Relaxed structures: amorphous Zn70Hf30 oxide

A learned potential made each cell by melting and quenching, and DFT then relaxed it at 0 K.

A cell of the glass, with its volume free (Hf13O56Zn30), relaxed in r2SCAN+rVV10:
99
Lattice="10.6803 0 0 0 10.6803 0 0 0 10.6803" pbc="T T T"
O 3.508 7.358 0.077
Zn 7.908 4.006 0.307
O 3.112 10.223 0.324
O 9.462 2.875 0.385
O 0.964 4.57 0.375
Zn 5.209 4.093 0.688
Hf 10.384 6.197 0.782
O 6.395 8.931 0.778
Zn 2.766 5.626 0.98
Zn 7.11 7.052 1.026
O 9.063 7.766 1.147
Zn 4.493 8.773 1.071
O 0.631 9.255 1.104
Zn 7.237 0.108 1.16
O 6.785 5.19 1.336
O 1.251 1.433 1.549
Hf 0.214 3.179 1.859
Zn 3.179 0.596 2.008
O 4.195 4.938 2.15
O 1.374 6.7 2.054
Zn 0.058 0.05 2.304
O 6.935 1.539 2.338
O 9.879 5.106 2.439
O 4.232 2.026 2.561
O 8.833 10.185 2.57
Zn 1.774 8.537 2.677
O 3.574 9.365 2.695
O 1.551 4.069 3.077
Zn 5.868 5.527 3.146
O 7.007 7.237 3.169
O 9.738 2.47 3.3
Zn 3.361 3.641 3.348
Hf 8.613 8.338 3.334
Zn 8.477 1.115 3.548
Zn 8.72 4.102 3.838
Hf 5.824 2.102 3.877
Hf 0.869 5.83 3.912
O 0.863 9.961 3.853
O 10.205 7.501 4.145
O 6.845 3.956 4.221
Zn 4.26 9.349 4.387
O 2.129 7.553 4.652
O 4.904 0.501 4.886
O 4.393 3.244 4.95
O 5.095 6.124 4.917
O 10.164 4.75 5.064
O 7.426 1.272 5.17
O 7.904 8.917 5.188
O 2.027 5.072 5.444
Zn 6.497 7.356 5.459
Hf 0.796 8.863 5.486
Zn 3.404 6.434 5.789
Zn 5.547 4.507 5.913
O 5.107 8.729 5.927
Zn 6.496 10.277 5.874
Zn 3.866 1.659 6.012
O 10.649 2.057 6.224
Zn 9.393 5.968 6.324
Zn 8.876 1.354 6.414
Hf 0.857 3.847 6.531
O 2.194 10.02 6.551
O 10.138 10.224 6.589
O 7.711 6.62 6.838
O 10.662 7.488 6.804
Zn 8.883 8.653 6.936
O 2.371 2.281 7.024
Zn 3.693 9.027 7.24
Hf 0.932 0.736 7.446
O 5.088 2.304 7.492
O 10.21 4.805 7.72
O 4.837 5.055 7.661
O 3.007 7.195 7.662
O 6.957 10.485 7.76
O 8.418 2.176 8.133
Zn 1.099 6.487 8.131
O 1.944 4.584 8.164
Hf 3.612 3.521 8.475
Hf 6.579 1.785 8.666
Zn 8.036 6.322 8.735
O 8.6 8.36 8.875
O 4.719 9.066 8.869
O 0.477 2.022 9.028
Hf 4.442 6.591 9.03
O 0.792 10.127 9.187
Zn 10.627 3.98 9.429
Hf 6.731 9.23 9.35
O 6.337 7.086 9.484
Zn 4.245 0.252 9.663
Zn 9.382 1.507 9.699
O 3.342 1.942 9.689
O 0.558 7.328 9.876
O 6.344 3.216 10.033
O 3.891 4.876 10.037
O 6.107 0.441 10.122
O 9.031 5.449 10.116
Hf 10.022 9.086 10.226
Zn 1.682 1.084 10.34
Zn 2.065 8.662 10.39
O 8.636 10.535 10.383

A cell of the glass, with its volume free (Hf13O57Zn31), relaxed in r2SCAN+rVV10:
101
Lattice="10.79 0 0 0 10.79 0 0 0 10.79" pbc="T T T"
O 5.301 3.537 0.067
O 3.089 1.053 0.157
Zn 8.444 7.819 0.188
O 8.253 2.936 0.425
Zn 1.734 2.292 0.826
O 7.824 6.014 0.762
O 8.807 0.457 0.889
O 2.069 4.171 0.981
O 5.883 0.752 1.124
Zn 2.996 10.229 1.164
O 4.347 8.785 1.379
Zn 10.528 10.24 1.39
Hf 8.964 4.601 1.493
O 4.983 5.865 1.507
O 9.604 8.477 1.6
O 1.841 6.531 1.724
Hf 7.554 1.56 2.013
Zn 4.927 3.995 1.975
O 1.463 9.532 2.061
Zn 3.637 7.019 2.299
Zn 6.608 6.516 2.361
Zn 0.529 7.723 2.433
O 6.98 8.425 2.384
O 0.914 2.332 2.542
Hf 5.575 9.912 2.636
O 10.478 5.168 2.694
O 3.809 0.22 3.013
O 6.106 2.784 3.028
Hf 1.522 4.356 2.987
O 8.869 2.775 3.091
O 7.277 0.058 3.336
O 9.98 10.757 3.318
O 3.524 3.664 3.357
O 7.815 5.304 3.358
Hf 8.692 9.176 3.373
Zn 4.399 1.947 3.664
Zn 2.008 10.286 3.716
O 4.54 6.571 4.046
O 10.189 7.839 4.02
Hf 10.448 1.774 4.108
Zn 9.453 5.976 4.164
Zn 7.408 3.634 4.282
O 2.033 5.646 4.511
O 5.263 9.208 4.486
O 0.735 3.511 4.824
Zn 3.946 4.861 4.871
O 1.23 0.675 5.083
O 2.65 9.089 5.207
O 8.161 8.74 5.287
Zn 4.075 10.471 5.481
O 3.988 1.553 5.569
Hf 4.168 7.634 5.685
O 9.45 1.613 5.817
Zn 2.152 2.249 5.77
Zn 6.619 9.538 5.942
O 10.023 5.9 6.009
Zn 9.721 7.872 6.015
O 7.14 3.322 6.137
Hf 1.091 5.243 6.256
Zn 1.256 9.95 6.325
O 4.554 4.131 6.584
O 5.849 6.808 6.606
O 6.62 0.448 6.849
Zn 6.391 4.977 6.818
O 2.704 6.605 6.764
Zn 5.237 2.167 6.974
O 4.8 9.183 6.959
Hf 8.119 1.829 7.185
O 1.661 3.446 7.201
O 10.782 8.857 7.184
Zn 3.36 3.858 8.114
O 2.005 10.235 8.211
Zn 3.851 9.997 8.332
O 0.511 5.468 8.416
Zn 6.52 7.155 8.41
O 3.757 1.959 8.54
O 8.685 0.339 8.617
O 9.153 2.906 8.611
Zn 0.188 3.567 8.56
O 7.506 5.382 8.554
Zn 3.139 6.917 8.573
Zn 6.973 10.239 8.707
O 6.433 2.231 8.769
Zn 9.393 5.823 8.93
Zn 2.037 1.128 9.142
Hf 0.402 8.876 9.125
O 3.006 5.101 9.502
O 4.833 7.079 9.457
O 9.756 7.627 9.536
O 5.183 10.418 9.585
Zn 7.28 3.793 9.656
O 7.127 8.534 9.667
O 1.813 7.65 9.846
O 0.646 2.234 9.91
Hf 9.545 1.361 10.058
Hf 5.007 1.623 10.197
O 0.1 10.508 10.244
Zn 4.751 5.4 10.437
Zn 5.367 8.599 10.549
Hf 1.374 5.687 10.607
O 10.263 4.987 10.773

A cell of the glass, with its volume free (Hf13O56Zn30), relaxed in r2SCAN+rVV10:
99
Lattice="10.63 0 0 0 10.63 0 0 0 10.63" pbc="T T T"
Zn 6.833 0.014 0.138
O 1.721 1.328 0.092
O 3.233 6.415 0.062
O 6.509 7.088 0.088
Zn 10.302 5.746 0.156
Hf 3.792 0.775 0.326
Zn 6.623 2.792 0.789
O 3.597 3.055 0.767
O 1.361 7.998 0.838
Zn 1.677 3.288 0.895
O 9.167 7.25 1.068
O 10.131 10.328 1.112
O 5.624 1.248 1.203
O 8.544 2.33 1.219
O 6.113 4.52 1.272
Zn 5.484 8.44 1.377
O 1.002 5.203 1.509
Hf 7.487 5.858 1.628
Zn 1.141 0.675 1.97
Hf 2.497 6.524 1.983
Hf 10.509 8.59 2.034
Zn 8.78 0.621 2.105
O 6.952 9.662 2.07
O 3.149 0.263 2.156
Zn 4.579 3.82 2.304
O 3.814 8.149 2.366
O 0.77 2.493 2.512
Zn 10.435 4.202 2.672
Zn 6.017 0.685 3.047
O 8.641 4.813 2.993
O 3.679 5.335 3.019
O 6.484 6.858 3.067
O 1.235 7.363 3.409
O 1.039 9.863 3.351
Zn 7.473 8.479 3.549
O 5.702 2.814 3.551
O 9.405 8.45 3.708
Hf 3.118 9.522 3.694
O 7.928 1.046 3.752
Zn 7.599 3.067 3.841
Zn 4.826 6.498 4.117
O 4.589 0.251 4.408
Zn 1.154 2.513 4.365
O 0.679 4.588 4.474
Zn 4.506 2.221 4.911
Zn 9.395 5.236 4.931
O 4.356 8.212 4.958
Hf 0.334 8.159 5.065
Zn 8.58 10.619 5.226
O 10.532 1.494 5.419
O 2.742 2.84 5.442
O 8.516 3.615 5.418
O 7.27 9.046 5.424
O 2.086 9.259 5.566
Zn 5.464 9.629 5.688
O 3.87 5.624 5.768
O 9.532 6.86 5.891
Hf 1.987 4.784 5.981
Zn 1.028 0.122 6.137
O 9.947 9.604 6.333
O 1.401 6.779 6.375
Zn 3.269 7.549 6.432
Zn 7.718 7.46 6.379
O 5.283 2.784 6.685
Hf 9.511 2.614 6.756
O 6.791 5.851 6.809
O 7.95 1.113 6.884
Zn 5.16 4.761 6.869
O 0.429 3.913 7.055
O 5.399 10.379 7.438
Zn 3.179 2.255 7.45
O 1.88 0.881 7.675
Zn 10.364 7.197 7.76
Hf 6.178 1.503 7.906
Zn 8.928 10.227 7.942
O 2.951 4.149 8.024
O 8.471 3.751 8.192
O 3.76 7.642 8.346
O 8.51 7.126 8.459
O 9.929 1.39 8.714
Hf 7.487 5.401 8.663
Zn 4.462 9.425 8.746
Zn 1.204 4.41 8.778
O 0.45 8.916 8.79
O 5.542 4.87 8.976
O 4.391 1.736 9.097
O 0.725 6.274 9.198
Hf 0.965 0.221 9.257
O 7.979 9.836 9.499
O 7.124 1.97 9.623
Hf 2.055 7.813 9.612
Zn 4.141 3.707 9.658
Zn 4.877 6.557 9.746
O 2.714 9.82 9.776
Hf 9.068 2.821 9.993
O 0.249 3.618 10.199
Zn 8.205 8.109 10.159
O 8.45 4.885 10.512
O 5.083 9.738 10.541

A cell of the glass, with its volume free (Hf13O56Zn30), relaxed in r2SCAN+rVV10:
99
Lattice="10.7476 0 0 0 10.7476 0 0 0 10.7476" pbc="T T T"
Hf 9.185 4.206 0.044
O 4.523 1.661 0.165
O 7.008 3.854 0.242
O 2.89 7.232 0.214
O 1.558 10.207 0.229
O 9.508 0.274 0.399
Zn 2.027 3.943 0.449
Zn 5.955 7.917 0.433
O 4.602 9.406 0.612
Zn 9.252 9.145 0.876
Hf 0.527 1.138 0.97
O 8.473 5.817 1.049
O 9.866 2.681 1.231
Hf 2.747 8.996 1.212
Zn 3.877 5.663 1.31
O 6.761 0.851 1.376
Zn 3.399 1.359 1.665
O 5.495 6.669 1.832
Zn 8.452 1.516 1.897
O 1.86 2.51 1.944
Hf 6.866 5.044 2.028
Zn 5.868 2.312 2.184
O 5.008 4.046 2.216
O 2.292 5.136 2.252
Zn 9.451 6.529 2.619
O 9.392 8.379 2.565
O 0.547 0.19 2.742
O 3.175 10.549 2.728
O 7.61 3.414 2.938
O 1.876 8.263 2.914
O 10.312 4.962 3.16
O 6.008 9.194 3.375
Hf 1.203 3.833 3.465
O 7.364 6.181 3.64
Zn 2.095 6.557 3.71
O 8.255 1.005 3.829
Hf 5.788 7.335 3.902
O 5.734 1.6 3.989
Zn 10.127 0.91 4.104
Zn 4.353 4.369 4.08
O 4.031 6.324 4.207
Hf 1.79 9.918 4.169
Zn 9.604 8.685 4.429
O 0.187 2.531 4.64
O 2.944 3.135 4.558
Hf 6.648 10.568 4.606
Zn 4.019 1.492 4.727
Hf 7.47 2.869 4.889
O 1.322 5.314 5.055
Zn 9.959 5.293 5.115
O 10.732 10.114 5.231
O 5.828 3.909 5.306
O 2.548 0.544 5.548
O 9.534 7.08 5.499
O 2.808 8.701 5.527
O 8.037 9.432 5.515
Zn 1.558 2.176 5.925
O 8.746 4.011 5.921
O 5.846 7.569 5.904
O 5.109 10.69 5.973
Zn 3.868 7.049 6.1
Zn 7.83 7.48 6.172
O 7.515 1.32 6.297
Zn 9.139 10.675 6.526
Zn 1.87 5.045 6.873
Zn 5.012 4.025 6.999
Hf 3.497 9.918 7.037
O 3.8 5.458 7.267
Zn 6.011 1.008 7.543
O 1.637 3.177 7.513
Zn 8.391 3.972 7.768
O 3.697 8.087 7.949
O 7.529 7.741 8.045
O 4.51 2.373 8.085
Zn 5.711 8.338 8.139
O 2.101 10.703 8.195
O 6.476 4.255 8.335
O 1.526 6.197 8.434
O 9.582 10.483 8.351
O 5.178 10.201 8.57
Zn 2.743 1.765 8.697
Zn 0.426 3.308 8.946
Zn 7.127 6.054 9.019
Zn 8.672 8.838 9.026
O 9.299 2.862 9.122
O 8.969 5.454 9.07
Hf 3.4 6.415 9.148
Zn 0.635 9.863 9.185
O 6.783 1.49 9.387
Zn 8.711 1.07 9.503
Zn 10.688 6.497 9.457
O 5.459 6.83 9.616
Hf 5.474 3.194 9.811
O 10.307 8.329 9.973
O 1.501 2.139 10.149
O 3.814 4.538 10.222
O 0.375 4.731 10.483
Hf 5.899 10.722 10.55
O 7.352 9.208 10.601

A cell of the glass, with its volume free (Hf13O57Zn31), relaxed in r2SCAN+rVV10:
101
Lattice="10.5998 0 0 0 10.5998 0 0 0 10.5998" pbc="T T T"
Hf 1.871 4.29 0.11
Zn 3.071 1.303 0.305
Hf 9.24 2.528 0.407
Zn 3.56 8.537 0.49
O 8.515 4.593 0.665
Hf 6.689 0.869 0.78
Zn 5.051 6.107 1.11
O 0.671 5.413 1.326
O 1.77 7.777 1.307
O 2.92 10.183 1.269
O 3.256 5.273 1.377
O 4.96 1.862 1.525
O 2.457 2.815 1.543
Zn 6.892 8.328 1.591
O 10.443 1.962 1.823
O 4.955 7.861 1.79
Zn 7.386 3.867 2.091
Zn 9.482 5.7 2.061
O 7.899 2.031 2.165
O 10.07 9.62 2.344
O 6.811 10.126 2.275
O 5.826 4.802 2.434
Hf 4.168 3.641 2.458
O 7.976 7.004 2.487
Hf 1.421 9.379 2.626
Zn 4.053 0.549 2.758
Zn 9.324 0.709 2.867
Hf 1.898 6.118 2.892
Zn 1.146 2.41 3.1
O 2.14 0.531 3.405
Zn 9.105 8.299 3.399
O 8.593 4.572 3.614
O 10.56 6.867 3.558
O 2.633 7.953 3.657
Zn 4.607 8.291 3.679
O 0.901 4.366 3.785
O 3.548 5.157 3.852
Zn 7.075 5.968 3.931
O 4.084 2.582 4.134
Zn 6.54 10.541 4.218
O 4.563 10.135 4.319
Zn 8.215 2.794 4.489
O 9.497 1.23 4.817
O 7.99 9.255 4.78
O 0.75 9.469 4.761
Zn 2.487 3.775 4.928
O 5.817 7.299 4.911
O 6.685 1.712 5.007
Hf 10.183 5.471 5.082
O 1.451 2.149 5.158
Hf 2.362 0.301 5.438
Zn 4.618 5.767 5.418
O 1.67 6.076 5.429
Zn 1.731 7.963 5.477
O 6.139 4.483 5.586
O 8.444 6.536 5.571
Zn 9.673 10.012 5.699
Hf 5.2 2.677 5.893
O 9.304 3.803 5.973
Hf 7.228 8.099 6.331
Hf 10.43 2.155 6.472
O 3.812 1.212 6.575
O 3.491 3.961 6.617
Zn 7.625 5.02 6.718
O 2.598 9.181 6.708
O 0.883 0.471 6.946
O 3.865 6.496 7.114
O 0.029 5.983 7.158
Hf 2.115 5.375 7.341
O 8.87 9.03 7.319
O 5.879 9.31 7.316
Zn 4.138 8.454 7.427
O 1.07 3.537 7.489
O 9.179 1.427 7.911
O 5.783 2.422 7.869
O 6.914 6.674 7.882
Zn 2.719 2.409 7.988
Zn 10.023 7.631 8.008
Zn 4.854 0.548 8.189
Zn 7.64 2.395 8.387
O 8.201 4.354 8.448
Zn 1.714 10.015 8.418
Zn 10.162 4.609 8.592
Zn 4.992 6.303 8.67
Zn 9.392 10.302 8.946
O 2.954 0.727 9.073
O 0.344 8.96 9.197
O 1.889 5.816 9.295
Zn 6.169 8.858 9.307
O 4.312 8.032 9.399
O 3.406 3.378 9.627
Zn 5.334 3.367 9.633
O 9.704 6.472 9.613
Hf 7.79 5.915 9.802
O 5.735 0.047 9.851
O 0.189 3.349 10.013
O 5.749 5.27 10.085
O 7.047 2.628 10.318
Zn 0.722 7.26 10.396
O 7.282 7.785 10.373
O 8.654 0.607 10.529

A cell of the glass, with its volume free (Hf13O56Zn30), relaxed in r2SCAN+rVV10:
99
Lattice="10.7604 0 0 0 10.7604 0 0 0 10.7604" pbc="T T T"
O 8.76 6.973 0.016
Zn 3.134 1.638 0.085
Zn 5.949 2.806 0.143
O 7.209 1.389 0.168
O 6.022 5.869 0.61
Zn 6.203 10.56 0.584
O 10.427 3.352 0.7
O 3.157 8.052 0.821
O 9.767 0.623 0.933
O 7.818 4.089 0.931
O 6.078 8.607 0.883
Zn 8.774 2.309 1.01
Zn 3.615 9.901 0.993
O 2.109 0.371 1.259
O 2.543 3.827 1.431
O 10.17 8.742 1.608
O 0.55 6.041 1.849
O 5.381 3.209 1.938
Zn 9.573 6.884 1.85
Zn 1.958 7.245 2.003
Hf 0.663 4.062 2.2
O 5.071 0.308 2.258
Hf 6.537 4.918 2.302
Zn 6.789 8.021 2.545
Hf 9.443 10.366 2.59
O 8.095 1.412 2.89
O 7.961 6.365 2.967
Zn 1.629 0.732 3.129
Zn 3.617 3.921 3.094
Hf 6.06 1.731 3.296
O 7.871 9.428 3.32
O 0.535 2.328 3.433
O 4.985 5.405 3.635
O 9.871 4.446 3.71
Zn 4.381 9.993 3.797
O 7.01 3.697 3.936
O 2.496 7.63 3.885
O 0.154 10.366 3.889
Zn 8.782 2.834 3.955
O 5.459 8.472 3.974
O 1.857 4.473 4.189
Zn 0.959 8.767 4.292
O 2.895 0.088 4.449
O 4.593 2.776 4.464
Zn 4.274 7.075 4.525
O 10.633 7.183 4.612
Hf 9.072 6.033 4.837
O 6.199 0.512 4.908
Zn 1.574 6.204 5.003
Hf 0.479 3.272 5.241
Hf 7.016 9.332 5.236
O 7.858 7.563 5.428
Hf 5.694 4.432 5.484
Zn 3.548 1.523 5.563
O 9.332 2.445 5.803
O 7.617 5.197 6.187
O 4.825 6.228 6.198
Zn 7.6 1.152 6.311
O 1.777 2.239 6.253
O 8.503 10.222 6.297
O 10.259 4.807 6.373
O 6.72 2.933 6.512
O 5.712 9.12 6.799
O 4.307 3.843 6.939
O 1.834 6.333 6.898
Zn 7.869 6.931 7.29
Hf 8.567 3.65 7.377
O 4.04 1.029 7.534
O 9.698 7.488 7.535
Zn 3.324 5.364 7.619
Zn 9.551 9.39 7.614
Zn 5.171 7.385 7.672
Zn 2.196 1.658 7.96
O 6.586 1.053 8.112
Hf 5.352 2.644 8.136
Hf 0.258 6.029 8.146
Hf 5.265 10.243 8.45
O 9.295 2.25 8.644
O 9.224 5.045 8.778
O 6.737 6.793 8.818
O 6.842 3.839 8.953
O 1.309 4.448 9.016
O 4.239 8.507 8.972
O 10.048 10.058 9.33
Zn 8.345 0.648 9.39
O 7.072 9.802 9.364
O 3.677 5.968 9.481
O 1.522 1.614 9.646
Zn 0.068 3.057 9.586
O 0.8 7.36 9.563
Zn 2.607 7.701 9.572
O 4.267 2.97 9.884
Hf 7.646 5.342 10.073
Zn 7.389 8.193 10.206
O 4.463 0.15 10.269
Zn 2.847 4.447 10.33
Zn 10.217 8.433 10.417
Zn 0.529 0.295 10.632
Zn 4.808 7.218 10.744
